Relaxed structures from a DFT study of interstitial H near the interface of SiO2 on Si0.75Ge0.25(110) strained to Si

They can include metastable forms and reference structures, such as a clean host or a free molecule. Learned potentials proposed many of the starting structures, and made any amorphous part.

A periodic cell (Ge24H7O73Si128, charge -1), relaxed in r2SCAN:
232
Lattice="10.8886 0 0 0 11.5491 0 -0.1192 0.8476 31.2664" pbc="T T T"
Si 1.449 4.062 0.644
Si 1.436 7.9 0.633
Si 1.575 0.332 0.704
Si 7.969 2.181 0.702
Si 2.78 6.005 0.745
Si 8.296 6.012 0.782
Si 6.834 7.838 0.837
Si 2.756 9.856 0.76
Si 8.033 9.875 0.755
Si 6.663 0.224 0.863
Si 2.932 2.24 0.878
Si 6.826 4.225 0.916
Si 0.014 0.279 2.54
Si 9.514 2.186 2.523
Si 0.003 4.114 2.568
Ge 0.003 7.942 2.59
Si 9.518 9.909 2.592
Si 4.034 6.038 2.737
Si 9.502 6.015 2.714
Si 4.025 9.872 2.739
Si 5.365 0.233 2.794
Ge 5.448 4.132 2.824
Ge 5.442 7.966 2.756
Si 4.101 2.189 2.863
Si 8.153 2.183 4.504
Si 1.249 0.25 4.573
Si 6.79 0.272 4.637
Si 1.311 4.139 4.55
Si 2.674 6.043 4.628
Si 1.309 7.946 4.622
Ge 8.184 9.885 4.6
Ge 2.629 2.177 4.69
Si 6.86 4.13 4.707
Si 8.215 6.042 4.671
Si 6.817 7.93 4.688
Ge 2.665 9.89 4.671
Si 10.848 0.231 6.53
Ge 9.469 2.16 6.505
Ge -0.015 4.139 6.54
Si 4.082 6.037 6.527
Si 5.463 0.243 6.582
Ge 4.081 2.189 6.634
Si 5.465 4.132 6.588
Si 9.508 6.08 6.594
Si -0.018 7.973 6.572
Si 5.433 7.967 6.589
Si 4.084 9.89 6.601
Si 9.509 9.875 6.584
Ge 1.337 0.258 8.493
Si 6.794 0.254 8.506
Si 8.123 2.182 8.483
Si 1.336 4.095 8.514
Si 6.769 4.092 8.524
Ge 2.712 6.043 8.488
Ge 8.12 6.051 8.512
Si 1.336 7.991 8.498
Si 6.746 7.996 8.543
Si 2.732 9.869 8.528
Si 8.145 9.886 8.506
Si 2.698 2.207 8.563
Si 9.482 2.181 10.402
Si -0.018 4.079 10.435
Si 4.069 6.079 10.439
Si 9.507 9.89 10.424
Si 4.005 2.191 10.492
Ge 5.404 4.116 10.481
Ge 9.538 6.053 10.465
Si 0.01 8.011 10.45
Si 5.421 7.981 10.489
Si 4.028 9.857 10.49
Ge 5.399 11.806 10.454
Si 10.844 11.812 10.453
Si 8.115 2.187 12.314
Si 2.667 2.18 12.415
Si 1.311 4.096 12.369
Si 6.767 4.088 12.433
Ge 8.12 6.047 12.432
Ge 2.667 6.06 12.355
Si 1.297 8.013 12.422
Si 6.732 7.986 12.443
Si 2.695 9.894 12.431
Ge 8.149 9.892 12.391
Si 1.333 11.798 12.371
Si 6.764 11.827 12.405
Ge 9.507 2.213 14.227
Si 4.04 2.165 14.32
Si -0.011 4.148 14.303
Si 5.409 4.066 14.348
Ge 4.086 6.061 14.33
Si 9.511 6.058 14.349
Si 5.402 11.82 14.321
Si -0.046 7.976 14.365
Si 5.41 8.03 14.392
Si 4.015 9.915 14.396
Si 9.471 9.862 14.377
Ge -0.003 11.778 14.351
Ge 8.191 2.188 16.232
Si 1.428 4.089 16.159
Si 2.697 6.025 16.245
Ge 8.054 6.048 16.235
Si 6.744 11.828 16.241
Si 2.753 2.164 16.27
Si 6.72 4.082 16.286
Si 8.066 9.909 16.261
Si 1.326 11.846 16.341
Ge 1.284 7.968 16.37
Si 6.676 8.022 16.379
Si 2.681 9.927 16.373
Si 9.649 2.3 18.136
Si 0.167 4.18 18.08
Si 9.487 5.918 18.092
Si 4.083 2.188 18.22
Si 3.998 6.003 18.173
Si 9.391 9.962 18.173
Si 5.436 11.819 18.188
Si 5.409 4.117 18.252
Si 5.232 7.97 18.308
Si 10.634 7.961 18.253
Si -0.044 11.797 18.274
Si 3.977 10.003 18.358
O 8.519 2.698 19.266
H 3.169 2.152 19.401
O 8.588 5.455 19.405
O 1.035 4.325 19.494
O 3.041 6.048 19.513
O 6.43 11.772 19.501
O 6.342 4.115 19.624
O 8.494 10.098 19.556
O 6.007 7.704 19.75
O 0.841 11.588 19.652
O 3.129 10.301 19.756
Si 7.931 4.06 19.918
Si 1.89 5.364 20.408
Si 7.393 10.881 20.439
Si 0.262 7.934 20.522
Si 1.775 10.649 20.592
O 0.964 6.546 21.003
O 1.098 9.24 20.987
H 9.828 8.02 21.169
O 6.563 9.755 21.25
Si 6.058 8.218 21.273
O 8.319 3.903 21.453
O 8.064 11.903 21.493
O 2.547 4.575 21.636
O 4.625 8.221 22.04
O 1.97 11.423 21.987
O 7.03 7.215 22.103
O 3.042 2.128 22.452
O 4.975 3.946 22.527
Si 3.373 3.692 22.675
O 9.236 6.08 22.701
Si 8.769 4.526 22.858
Si 7.691 0.794 23.007
Si 2.112 0.999 23.139
O 6.582 1.959 23.06
Si 8.219 7.254 23.208
O 9.993 3.68 23.467
O 8.484 8.853 23.455
Si 6.103 3.408 23.577
O 0.716 1.639 23.655
O 7.401 4.357 23.732
Si 4.473 8.35 23.656
O 7.031 11.08 23.733
O 9.033 1.237 23.763
O 3.373 9.434 24.089
Si 10.215 2.243 24.194
O 2.946 4.018 24.208
O 3.953 6.911 24.212
O 5.924 8.787 24.255
Si 7.322 9.622 24.33
O 2.835 11.909 24.441
O 7.972 6.773 24.721
O 5.37 3.349 25.027
Si 2.628 10.447 25.114
O 1.036 10.158 25.151
Si 3.896 3.82 25.515
Si 3.386 6.68 25.722
O 10.11 2.446 25.806
O 1.761 6.8 25.817
H 0.674 9.764 25.949
O 7.75 9.853 25.874
Si 8.666 6.36 26.107
O 9.134 4.812 26.152
O 3.901 5.249 26.265
H 6.285 11.903 26.312
O 10.055 7.182 26.381
O 3.296 2.7 26.486
O 4.049 7.828 26.606
O 3.254 10.324 26.615
Si 9.496 3.443 26.935
Si 6.829 10.693 26.939
Si 0.667 7.082 26.986
O 7.419 6.64 27.068
Si 4.143 9.213 27.407
O 5.661 9.71 27.423
O 8.159 2.918 27.694
O 1.05 8.491 27.707
O 1.449 1.438 27.842
Si 2.716 2.422 27.955
O 10.556 3.686 28.132
O 0.814 5.988 28.148
O 7.645 11.113 28.257
O 2.233 3.81 28.644
O 9.834 9.639 28.588
Si 7.174 6.583 28.654
O 9.97 12.205 28.656
O 3.834 1.679 28.856
Si 0.809 4.554 28.871
O 5.607 6.854 28.962
O 3.797 8.848 28.95
Si 0.473 9.316 28.983
Si 0.651 12.238 29.021
Si 7.553 3.495 29.094
O 7.641 5.104 29.121
O 1.253 10.73 29.107
Si 9.014 10.951 29.052
O 5.991 3.086 29.189
O 8.126 7.736 29.239
Si 4.681 7.821 29.875
Si 4.859 2.245 29.97
H 8.553 7.527 30.11
O 8.381 2.933 30.379
O 0.572 8.578 30.415
O 0.801 1.406 30.46
O 0.541 4.753 30.45
O 8.818 10.902 30.646
O 3.647 6.881 30.684
O 5.554 1.033 30.782
O 5.606 8.688 30.866
H 3.615 10.718 30.91
O 4 3.167 30.985
H 5.733 5.15 31.066

A periodic cell (Ge24H7O73Si128, charge -1), relaxed in r2SCAN:
232
Lattice="10.8886 0 0 0 11.5491 0 -0.1192 0.8476 31.2664" pbc="T T T"
Si 1.8 4.194 0.004
Si 1.551 0.425 0.613
Si 7.923 2.198 0.686
Si 3.017 2.298 0.668
Si 3.005 6.082 0.653
Si 7.975 6.115 0.653
Si 1.511 7.884 0.671
Si 2.707 9.922 0.728
Si 8.149 9.994 0.846
Si 6.658 0.228 0.86
Si 6.682 4.179 0.859
Si 6.786 8.111 0.854
O 0.533 4.202 1.1
Si 0.045 0.376 2.512
Si 9.43 2.2 2.546
Si 10.711 4.172 2.562
Si 9.413 6.113 2.557
Ge 0.038 7.967 2.582
Si 9.616 9.976 2.638
Si 4.052 2.212 2.749
Si 4.061 6.104 2.731
Si 3.992 9.937 2.7
Si 5.347 0.281 2.779
Ge 5.404 4.158 2.835
Ge 5.423 8.043 2.791
Si 8.12 2.204 4.53
Si 1.272 4.197 4.485
Si 1.252 0.314 4.552
Si 6.764 0.298 4.63
Ge 2.622 2.243 4.616
Si 2.673 6.078 4.602
Si 8.147 6.104 4.561
Si 1.305 7.97 4.624
Ge 2.644 9.933 4.641
Ge 8.211 9.948 4.602
Si 6.845 4.159 4.685
Si 6.812 8.018 4.695
Si 10.856 0.275 6.517
Ge 9.463 2.193 6.507
Ge -0.025 4.178 6.497
Si 4.073 6.07 6.507
Si 9.491 6.117 6.489
Si 5.436 0.275 6.566
Ge 4.064 2.235 6.578
Si 5.456 4.17 6.57
Si 5.412 8.012 6.583
Si 10.86 8.006 6.558
Si 4.054 9.926 6.582
Si 9.517 9.921 6.588
Ge 8.112 6.082 8.436
Ge 1.333 0.292 8.483
Si 6.778 0.284 8.488
Si 2.693 2.242 8.525
Si 8.116 2.208 8.484
Si 1.321 4.127 8.484
Si 6.765 4.12 8.501
Ge 2.706 6.069 8.474
Si 1.324 8.012 8.487
Si 6.737 8.027 8.528
Si 2.715 9.895 8.515
Si 8.137 9.919 8.495
Si 10.839 0.285 10.444
Si 9.474 2.2 10.408
Si -0.026 4.098 10.414
Si 4.062 6.096 10.43
Ge 9.527 6.073 10.407
Si 0 8.029 10.436
Si 9.499 9.912 10.412
Ge 5.39 11.828 10.439
Si 3.997 2.215 10.46
Ge 5.402 4.136 10.46
Si 5.415 7.999 10.481
Si 4.021 9.875 10.472
Si 8.114 2.198 12.33
Si 2.664 2.193 12.39
Si 1.303 4.106 12.355
Si 6.761 4.098 12.415
Ge 2.662 6.069 12.351
Ge 8.114 6.056 12.386
Si 1.293 8.024 12.407
Si 6.725 7.996 12.439
Si 2.692 9.904 12.418
Ge 8.142 9.904 12.378
Si 1.328 11.811 12.362
Si 6.757 11.84 12.393
Si 4.033 2.169 14.302
Ge 9.5 2.215 14.26
Si -0.012 4.149 14.299
Si 5.405 4.069 14.33
Ge 4.08 6.063 14.332
Si 9.51 6.059 14.302
Si -0.051 7.976 14.346
Ge -0.005 11.779 14.348
Si 5.399 11.824 14.311
Si 5.409 8.029 14.4
Si 4.013 9.917 14.387
Si 9.467 9.863 14.36
Si 1.427 4.091 16.163
Ge 8.07 6.045 16.195
Si 8.065 9.899 16.243
Si 6.74 11.819 16.234
Si 2.742 2.156 16.254
Ge 8.184 2.187 16.281
Si 6.723 4.085 16.262
Si 2.7 6.025 16.258
Si 1.317 11.836 16.344
Ge 1.278 7.96 16.353
Si 6.681 8.007 16.392
Si 2.677 9.907 16.363
Si 0.175 4.182 18.095
Si 9.505 5.931 18.055
Si 4.081 2.161 18.196
Si 9.641 2.319 18.201
Si 5.407 4.093 18.216
Si 4.003 5.975 18.192
Si 9.386 9.943 18.157
Si 5.405 11.77 18.161
Si 10.659 7.962 18.254
Si -0.068 11.796 18.281
Si 5.274 7.915 18.366
Si 3.976 9.938 18.351
O 8.554 5.511 19.339
H 3.169 2.146 19.38
O 8.599 2.76 19.404
O 1.034 4.323 19.514
O 8.447 10.017 19.514
O 6.378 11.684 19.484
O 6.342 4.097 19.579
O 3.08 5.983 19.556
O 0.84 11.567 19.636
O 3.11 10.239 19.732
O 6.052 7.615 19.809
Si 7.918 4.139 19.93
Si 1.907 5.331 20.449
Si 7.357 10.799 20.409
Si 0.273 7.92 20.541
Si 1.777 10.635 20.579
O 1.001 6.542 21.02
O 1.071 9.25 21.016
H 9.833 7.956 21.178
Si 6.077 8.141 21.338
O 6.578 9.68 21.276
O 8.031 11.853 21.413
O 8.192 4.179 21.489
O 2.529 4.524 21.689
O 2.034 11.465 21.925
O 4.609 8.157 22.032
O 6.993 7.192 22.299
O 3.163 2.115 22.576
O 4.996 4.008 22.577
Si 3.403 3.707 22.754
Si 7.707 0.811 22.912
Si 8.732 4.608 22.931
O 6.66 2.031 22.951
O 9.208 6.163 23.003
Si 2.144 0.989 23.131
O 9.987 3.689 23.325
O 9.117 1.191 23.546
Si 8.131 7.287 23.478
O 0.761 1.703 23.56
Si 6.125 3.41 23.594
Si 4.448 8.322 23.642
O 8.425 8.891 23.586
O 7.009 11.171 23.727
O 7.403 4.375 23.847
Si 10.218 2.248 24.041
O 3.221 9.29 23.991
O 5.843 8.919 24.24
O 2.993 4.064 24.286
O 4.11 6.865 24.274
Si 7.248 9.726 24.37
O 2.721 11.787 24.444
O 0.816 10.098 24.858
O 5.38 3.208 25.023
Si 2.415 10.288 24.986
O 7.904 6.914 25.055
H 0.373 9.301 25.158
O 9.975 2.432 25.616
Si 3.957 3.778 25.575
Si 3.672 6.667 25.831
O 7.67 9.961 25.912
O 2.073 6.821 26.033
O 9.061 4.859 26.208
O 10.387 7.102 26.169
O 4.155 5.204 26.327
Si 8.889 6.459 26.273
H 6.798 0.756 26.464
O 3.296 2.679 26.527
O 2.919 10.044 26.507
O 4.424 7.857 26.616
Si 9.609 3.451 26.822
Si 6.856 10.927 26.951
Si 0.851 7.003 27.083
O 5.381 10.32 27.077
Si 4.151 9.318 27.265
O 8.246 7 27.649
O 8.385 2.868 27.724
O 0.05 3.635 27.654
O 1.474 1.242 27.817
O 1.051 8.406 27.862
Si 2.699 2.284 27.971
O 0.829 5.917 28.245
O 7.539 10.88 28.413
O 9.927 12.028 28.547
O 3.844 1.483 28.815
O 2.239 3.601 28.775
O 3.981 9.004 28.843
O 9.717 9.432 28.768
O 6.092 2.761 29.02
Si 7.583 3.381 29.022
Si 0.797 4.431 28.954
O 7.383 4.975 28.977
Si 7.516 6.572 29.017
Si 0.594 12.13 28.989
O 6.052 7.27 29.071
Si 0.399 9.191 29.1
Si 8.977 10.833 29.105
O 1.143 10.623 29.231
Si 4.931 8.151 29.847
Si 4.937 2.022 29.869
H 10.525 4.182 29.866
O 8.395 6.983 30.333
O 0.683 1.38 30.398
O 8.37 2.957 30.387
O 0.529 8.479 30.543
O 5.63 0.849 30.748
O 4.013 7.177 30.732
O 8.88 10.969 30.707
O 5.7 9.202 30.802
O 4.198 3.008 30.911
H 3.569 10.771 30.884
H 5.587 5.074 31.012

A periodic cell (Ge24H7O73Si128, net moment 1 μB), relaxed in r2SCAN:
232
Lattice="10.8886 0 0 0 11.5491 0 -0.1192 0.8476 31.2664" pbc="T T T"
Si 1.974 4.171 0.401
Si 1.489 0.351 0.615
Si 7.921 2.188 0.614
Si 7.957 6.092 0.637
Si 3.041 6.179 0.699
Si 1.467 7.896 0.691
Si 2.71 9.898 0.74
Si 6.672 0.208 0.833
Si 3.009 2.151 0.761
Si 6.663 4.156 0.835
Si 6.777 8.094 0.848
Si 8.152 9.964 0.83
O 0.53 4.202 1.17
Si 0.013 0.354 2.523
Si 9.398 2.18 2.523
Si 10.663 4.156 2.633
Si 9.379 6.102 2.563
Ge 0.016 7.948 2.608
Si 9.591 9.954 2.648
Si 4.006 9.922 2.707
Si 5.391 0.248 2.784
Si 4.084 2.167 2.805
Ge 5.408 4.136 2.825
Si 4.098 6.108 2.759
Ge 5.456 8.043 2.812
Si 8.113 2.187 4.529
Si 1.27 4.181 4.508
Si 1.246 0.296 4.554
Ge 2.617 2.222 4.64
Si 2.671 6.068 4.606
Si 8.137 6.092 4.579
Si 1.306 7.961 4.634
Ge 2.649 9.922 4.644
Ge 8.221 9.932 4.631
Si 6.773 0.274 4.655
Si 6.838 4.143 4.689
Si 6.818 8.012 4.727
Si 10.86 0.267 6.527
Ge 9.465 2.183 6.507
Ge -0.023 4.167 6.52
Si 4.071 6.06 6.516
Si 9.494 6.106 6.501
Si 5.434 0.263 6.581
Ge 4.063 2.224 6.598
Si 5.452 4.159 6.577
Si -0.023 7.994 6.573
Si 5.407 8.003 6.601
Si 4.051 9.918 6.594
Si 9.529 9.911 6.609
Ge 8.114 6.076 8.448
Ge 1.336 0.288 8.494
Si 6.781 0.278 8.5
Si 2.695 2.235 8.544
Si 8.117 2.201 8.487
Si 1.326 4.12 8.503
Si 6.767 4.114 8.507
Ge 2.709 6.063 8.486
Si 1.328 8.004 8.501
Si 6.74 8.021 8.54
Si 2.715 9.889 8.527
Si 8.139 9.912 8.509
Si 9.476 2.198 10.412
Si -0.024 4.096 10.427
Si 4.069 6.094 10.44
Ge 9.53 6.071 10.421
Si 0.003 8.027 10.448
Si 9.503 9.91 10.425
Si 10.841 0.283 10.453
Si 4.005 2.212 10.475
Ge 5.409 4.134 10.47
Si 5.42 7.997 10.491
Si 4.026 9.873 10.482
Ge 5.396 11.825 10.453
Si 8.12 2.199 12.337
Si 2.669 2.194 12.402
Si 1.309 4.108 12.365
Si 6.77 4.1 12.424
Ge 2.667 6.07 12.36
Ge 8.12 6.058 12.401
Si 1.298 8.024 12.418
Si 6.733 7.999 12.444
Si 2.696 9.906 12.426
Ge 8.149 9.905 12.393
Si 1.334 11.813 12.37
Si 6.765 11.841 12.406
Si 4.044 2.175 14.31
Ge 9.509 2.22 14.266
Si 5.413 4.075 14.338
Si -0.004 4.155 14.308
Ge 4.088 6.069 14.338
Si 9.518 6.064 14.319
Si 5.406 11.829 14.322
Si -0.043 7.981 14.36
Si 5.414 8.035 14.4
Si 4.02 9.922 14.393
Si 9.476 9.869 14.375
Ge 0.003 11.785 14.356
Si 1.439 4.1 16.167
Ge 8.073 6.052 16.211
Si 6.747 11.827 16.246
Si 2.757 2.168 16.262
Ge 8.192 2.194 16.286
Si 6.729 4.091 16.271
Si 2.712 6.035 16.267
Si 8.072 9.909 16.258
Si 1.336 11.847 16.345
Ge 1.289 7.969 16.366
Si 6.689 8.017 16.386
Si 2.69 9.917 16.372
Si 0.182 4.193 18.093
Si 9.509 5.94 18.072
Si 4.09 2.174 18.209
Si 9.655 2.326 18.2
Si 5.418 4.103 18.229
Si 4.019 5.99 18.201
Si 9.404 9.964 18.166
Si 5.42 11.787 18.18
Si 10.662 7.973 18.263
Si -0.045 11.809 18.277
Si 5.288 7.935 18.354
Si 3.989 9.955 18.36
H 3.173 2.159 19.389
O 8.614 2.758 19.408
O 8.582 5.508 19.372
O 1.043 4.336 19.51
O 8.499 10.085 19.544
O 6.397 11.711 19.501
O 6.359 4.104 19.59
O 3.089 6.004 19.56
O 0.85 11.576 19.641
O 3.12 10.247 19.743
O 6.108 7.66 19.78
Si 7.934 4.133 19.941
Si 1.914 5.343 20.443
Si 7.391 10.849 20.43
Si 0.281 7.926 20.545
Si 1.783 10.641 20.582
O 1.009 6.548 21.029
O 1.08 9.255 21.027
H 9.843 7.964 21.191
Si 6.118 8.176 21.307
O 6.634 9.709 21.292
O 8.2 4.146 21.508
O 8.034 11.912 21.454
O 2.538 4.524 21.676
O 2.029 11.467 21.937
O 4.639 8.2 21.983
O 7.007 7.207 22.278
O 3.165 2.115 22.583
O 4.994 4.017 22.603
Si 3.399 3.708 22.745
Si 8.74 4.602 22.938
Si 7.705 0.839 22.958
O 6.622 2.026 23.037
O 9.208 6.159 23.008
Si 2.147 0.988 23.139
O 10.008 3.713 23.363
Si 8.126 7.281 23.466
O 9.098 1.244 23.624
O 0.767 1.703 23.591
Si 6.115 3.434 23.634
Si 4.487 8.343 23.589
O 8.457 8.873 23.614
O 7.052 11.172 23.766
O 7.421 4.367 23.872
O 3.25 9.29 23.968
Si 10.238 2.274 24.073
O 4.185 6.872 24.215
O 5.867 8.93 24.215
O 2.956 4.064 24.273
Si 7.276 9.717 24.38
O 2.727 11.788 24.457
H 0.418 9.207 24.744
O 0.82 10.076 24.798
O 7.853 6.88 25.038
Si 2.418 10.274 24.952
O 5.361 3.305 25.073
Si 3.906 3.826 25.574
O 10.052 2.483 25.669
Si 3.657 6.741 25.744
O 2.063 7.073 25.791
O 7.663 9.918 25.938
O 10.337 7.18 26.06
Si 8.864 6.488 26.247
O 9.121 4.89 26.263
O 3.994 5.267 26.322
H 6.845 0.738 26.475
O 3.273 2.706 26.536
O 2.879 10.028 26.493
O 4.429 7.878 26.586
Si 9.453 3.414 26.839
Si 0.854 7.037 26.859
O 5.347 10.361 27.048
Si 6.851 10.906 26.953
Si 4.136 9.334 27.238
O 8.13 2.843 27.583
O 8.253 7.021 27.64
O 0.978 5.652 27.654
O 1.431 1.242 27.787
O 1.025 8.209 27.949
Si 2.682 2.244 27.954
O 10.548 3.462 28.018
O 7.507 10.826 28.432
O 9.897 11.986 28.525
Si 0.788 4.412 28.65
O 9.703 9.384 28.738
O 3.79 1.448 28.829
O 2.17 3.571 28.752
O 3.974 9.018 28.819
O 7.33 4.985 28.899
O 5.985 2.793 29.048
Si 7.477 3.387 28.963
Si 7.496 6.578 28.991
Si 0.569 12.081 28.953
O 6.041 7.289 29.062
Si 0.376 9.132 29.089
O 1.13 10.567 29.141
Si 8.96 10.782 29.093
Si 4.91 8.163 29.831
Si 4.881 1.989 29.891
H 0.306 4.873 29.956
O 8.345 2.987 30.292
O 8.384 6.94 30.315
O 0.677 1.312 30.376
O 0.496 8.479 30.562
O 3.969 7.182 30.699
O 8.902 10.914 30.698
O 5.603 12.371 30.744
O 5.66 9.194 30.819
O 4.123 2.961 30.93
H 3.531 10.751 30.861
H 5.556 5.058 30.996

A periodic cell (Ge24H7O73Si128, charge +1), relaxed in r2SCAN:
232
Lattice="10.8886 0 0 0 11.5491 0 -0.1192 0.8476 31.2664" pbc="T T T"
Si 1.499 4.105 0.543
Si 1.478 0.321 0.624
Si 7.953 2.185 0.647
Si 7.995 6.159 0.595
Si 2.892 6.015 0.725
Si 1.524 7.887 0.728
Si 2.74 9.896 0.721
Si 2.885 2.211 0.765
Si 6.725 4.184 0.786
Si 6.69 8.072 0.837
Si 6.614 0.269 0.871
Si 8.041 9.982 0.874
Si 0.007 0.32 2.516
Si 9.503 2.222 2.469
Si 0.022 4.138 2.454
Si 9.504 6.046 2.45
Ge 0.016 7.971 2.589
Si 4.058 6.042 2.739
Si 3.992 9.924 2.711
Si 9.541 9.945 2.651
Si 5.336 0.274 2.795
Si 4.046 2.213 2.776
Ge 5.451 4.136 2.785
Ge 5.391 8.01 2.797
Si 1.25 0.293 4.547
Si 8.172 2.205 4.479
Si 1.283 4.178 4.494
Si 8.203 6.06 4.487
Si 6.786 0.309 4.623
Ge 2.623 2.227 4.645
Si 2.675 6.056 4.614
Si 1.308 7.957 4.624
Ge 2.645 9.919 4.648
Ge 8.182 9.921 4.625
Si 6.87 4.138 4.659
Si 6.828 7.961 4.671
Si 10.86 0.261 6.515
Ge 9.473 2.181 6.491
Ge -0.02 4.164 6.499
Si 4.084 6.054 6.516
Si 9.498 6.101 6.464
Si 5.458 0.273 6.566
Ge 4.079 2.224 6.595
Si 5.474 4.158 6.554
Si -0.024 7.991 6.558
Si 5.435 7.983 6.571
Si 4.085 9.912 6.571
Si 9.52 9.906 6.592
Ge 8.125 6.073 8.424
Ge 1.35 0.278 8.478
Si 6.791 0.277 8.496
Si 2.703 2.233 8.535
Si 8.126 2.2 8.474
Si 1.336 4.119 8.484
Si 6.777 4.114 8.494
Ge 2.719 6.06 8.482
Si 1.34 8.005 8.485
Si 6.752 8.017 8.525
Si 2.74 9.884 8.508
Si 8.148 9.91 8.505
Si 9.49 2.196 10.398
Si -0.013 4.095 10.412
Si 4.078 6.093 10.437
Ge 9.544 6.07 10.402
Si 0.017 8.027 10.437
Si 9.514 9.909 10.421
Si -0.034 11.829 10.442
Si 4.013 2.211 10.47
Ge 5.418 4.133 10.461
Si 5.43 7.995 10.479
Si 4.037 9.871 10.475
Ge 5.405 11.823 10.45
Si 8.133 2.197 12.326
Si 2.679 2.194 12.399
Si 1.318 4.107 12.355
Si 6.783 4.099 12.416
Ge 2.676 6.07 12.358
Ge 8.134 6.059 12.389
Si 1.308 8.025 12.413
Si 6.745 7.998 12.435
Si 2.706 9.906 12.423
Ge 8.161 9.905 12.391
Si 1.344 11.812 12.364
Si 6.776 11.84 12.407
Si 4.056 2.175 14.309
Ge 9.518 2.219 14.258
Si 5.424 4.075 14.334
Si 0.006 4.154 14.3
Ge 4.1 6.069 14.335
Si 9.528 6.066 14.315
Si 5.417 11.829 14.329
Si -0.03 7.984 14.36
Si 5.423 8.036 14.391
Si 4.03 9.924 14.394
Si 9.485 9.87 14.379
Ge 0.015 11.785 14.353
Si 1.454 4.098 16.157
Ge 8.076 6.055 16.206
Si 2.775 2.168 16.268
Ge 8.197 2.192 16.276
Si 6.738 4.091 16.272
Si 2.725 6.034 16.267
Si 8.077 9.91 16.265
Si 1.35 11.849 16.343
Si 6.75 11.827 16.265
Ge 1.307 7.973 16.367
Si 6.691 8.021 16.383
Si 2.709 9.925 16.383
Si 0.185 4.192 18.073
Si 9.515 5.938 18.064
Si 4.107 2.181 18.223
Si 9.663 2.323 18.184
Si 5.438 4.108 18.241
Si 4.032 5.989 18.204
Si 9.408 9.965 18.174
Si 5.446 11.797 18.226
Si 10.666 7.972 18.254
Si -0.039 11.809 18.269
Si 5.285 7.946 18.353
Si 3.995 9.971 18.391
H 3.181 2.171 19.396
O 8.623 2.745 19.395
O 8.604 5.5 19.377
O 1.042 4.338 19.493
O 6.435 11.739 19.548
O 6.381 4.108 19.604
O 3.102 5.994 19.565
O 8.521 10.094 19.567
O 0.845 11.58 19.644
O 6.115 7.678 19.778
O 3.109 10.248 19.774
Si 7.96 4.122 19.941
Si 1.913 5.338 20.429
Si 0.273 7.915 20.535
Si 7.425 10.857 20.466
Si 1.759 10.637 20.593
O 1.016 6.546 21.024
O 1.046 9.255 21.044
H 9.835 7.935 21.183
Si 6.115 8.188 21.303
O 6.643 9.717 21.315
O 8.261 4.112 21.507
O 8.098 11.874 21.529
O 2.514 4.504 21.666
O 4.634 8.202 21.982
O 1.95 11.447 21.976
O 6.997 7.209 22.273
O 3.117 2.093 22.599
O 4.97 3.977 22.58
Si 3.373 3.687 22.73
Si 7.716 0.824 23.015
O 6.623 2.003 23.016
Si 8.733 4.588 22.951
O 9.196 6.149 23.021
Si 2.103 0.975 23.167
O 9.983 3.713 23.46
Si 8.108 7.268 23.46
Si 6.098 3.405 23.607
Si 4.459 8.322 23.584
O 8.435 8.861 23.647
O 0.728 1.68 23.665
O 9.055 1.26 23.785
O 7.386 4.36 23.847
O 7.039 11.164 23.82
O 3.224 9.272 23.967
H 0.377 9.649 24.147
Si 10.225 2.287 24.183
O 4.138 6.849 24.202
O 5.829 8.913 24.236
O 2.945 4.061 24.261
Si 7.239 9.694 24.401
O 2.687 11.752 24.473
O 5.347 3.251 25.048
O 7.797 6.848 25.022
O 0.816 9.88 24.969
Si 2.397 10.235 24.971
Si 3.901 3.79 25.548
Si 3.623 6.678 25.729
O 10.123 2.534 25.796
O 2.017 6.933 25.823
O 7.599 9.872 25.976
O 10.267 7.124 26.09
Si 8.784 6.469 26.245
O 9.024 4.876 26.34
O 4.018 5.221 26.311
O 3.241 2.68 26.506
O 2.868 10.016 26.514
O 4.373 7.828 26.575
H 6.751 12.221 26.587
Si 0.794 7.019 26.858
Si 9.455 3.443 26.952
Si 6.784 10.824 27.01
O 5.312 10.246 27.214
Si 4.066 9.249 27.277
O 8.129 2.8 27.646
O 8.116 7.067 27.602
O 1.387 1.288 27.806
O 0.959 8.311 27.83
Si 2.655 2.29 27.942
O 0.869 5.78 27.875
O 10.472 3.597 28.209
O 7.496 10.714 28.478
O 9.897 11.881 28.495
O 2.162 3.632 28.709
O 3.763 1.518 28.837
Si 0.789 4.482 28.813
O 3.82 8.854 28.838
Si 7.479 3.372 29.016
O 7.505 4.985 29.01
Si 7.413 6.577 28.964
O 9.671 9.288 28.969
Si 0.558 12.1 28.961
O 5.931 2.932 29.087
O 5.894 7.115 29.071
Si 0.512 9.111 29.11
O 1.12 10.581 29.132
Si 8.899 10.834 29.182
H 9.184 8.525 29.419
Si 4.752 7.982 29.849
Si 4.812 2.116 29.913
O 8.337 7.206 30.196
O 8.322 2.865 30.316
O 0.613 1.286 30.393
O 0.551 4.901 30.359
O 0.605 8.424 30.541
O 3.788 6.983 30.678
O 5.552 0.957 30.766
O 5.529 9.015 30.819
H 3.559 10.754 30.839
O 8.86 10.963 30.759
O 3.991 3.082 30.912
H 5.606 5.051 30.959
